Relaxed structures from a DFT study of Ta on Ru's site in Ru (P63/mmc)

They can include metastable forms and reference structures, such as a clean host or a free molecule. Learned potentials proposed many of the starting structures, and made any amorphous part.

A periodic cell (Ru95Ta), relaxed in PBEsol:
96
Lattice="10.764 0 0 -5.382 9.3219 0 0 0 12.7418" pbc="T T T"
Ru 5.386 1.549 1.057
Ta 0.004 1.555 1.056
Ru 2.728 1.56 1.057
Ru 8.043 1.561 1.057
Ru -1.364 3.912 1.057
Ru 1.371 3.912 1.057
Ru 4.038 3.884 1.057
Ru 6.733 3.884 1.057
Ru -2.682 6.219 1.057
Ru 0.003 6.216 1.057
Ru 2.689 6.219 1.057
Ru 5.386 6.219 1.057
Ru -4.021 8.514 1.057
Ru -1.342 8.546 1.057
Ru 1.349 8.546 1.057
Ru 4.028 8.514 1.057
Ru 1.366 0.768 3.202
Ru 4.04 0.78 3.186
Ru 6.731 0.78 3.186
Ru 9.405 0.768 3.202
Ru 0.003 3.128 3.202
Ru 2.693 3.108 3.182
Ru 5.386 3.109 3.18
Ru 8.078 3.108 3.182
Ru -1.343 5.438 3.186
Ru 1.35 5.438 3.186
Ru 4.041 5.439 3.179
Ru 6.73 5.439 3.18
Ru -2.689 7.769 3.186
Ru 0.004 7.77 3.182
Ru 2.696 7.769 3.186
Ru 5.385 7.771 3.182
Ru 0.004 1.555 5.296
Ru 2.699 1.56 5.313
Ru 5.386 1.556 5.307
Ru 8.072 1.56 5.313
Ru -1.349 3.887 5.313
Ru 1.356 3.887 5.313
Ru 4.04 3.885 5.302
Ru 6.731 3.885 5.302
Ru -2.688 6.215 5.307
Ru 0.004 6.218 5.306
Ru 2.695 6.215 5.307
Ru 5.386 6.216 5.302
Ru -4.035 8.54 5.313
Ru -1.34 8.545 5.305
Ru 1.347 8.545 5.306
Ru 4.042 8.54 5.313
Ru 1.347 0.779 7.428
Ru 4.043 0.778 7.428
Ru 6.728 0.778 7.427
Ru 9.424 0.779 7.428
Ru 0.004 3.107 7.428
Ru 2.696 3.109 7.428
Ru 5.386 3.11 7.428
Ru 8.076 3.109 7.428
Ru -1.343 5.442 7.427
Ru 1.35 5.442 7.428
Ru 4.041 5.438 7.427
Ru 6.73 5.438 7.428
Ru -2.686 7.767 7.428
Ru 0.004 7.77 7.428
Ru 2.693 7.767 7.428
Ru 5.386 7.768 7.428
Ru 2.7 1.56 9.542
Ru 5.386 1.556 9.548
Ru 8.072 1.56 9.542
Ru -1.349 3.887 9.542
Ru 1.356 3.887 9.542
Ru -2.688 6.216 9.548
Ru 0.004 6.218 9.55
Ru 2.695 6.215 9.548
Ru -4.035 8.54 9.542
Ru -1.34 8.545 9.549
Ru 1.347 8.545 9.55
Ru 4.042 8.54 9.542
Ru 0.004 1.555 9.559
Ru 4.04 3.885 9.553
Ru 6.731 3.885 9.553
Ru 5.386 6.216 9.553
Ru 1.366 0.768 11.653
Ru 4.04 0.78 11.669
Ru 6.731 0.78 11.669
Ru 9.405 0.768 11.653
Ru 0.004 3.128 11.653
Ru 2.693 3.108 11.674
Ru 5.385 3.109 11.676
Ru 8.078 3.108 11.674
Ru -1.343 5.438 11.669
Ru 1.35 5.438 11.669
Ru 4.041 5.439 11.675
Ru 6.73 5.439 11.676
Ru -2.689 7.769 11.669
Ru 0.004 7.769 11.673
Ru 2.696 7.769 11.669
Ru 5.385 7.771 11.674
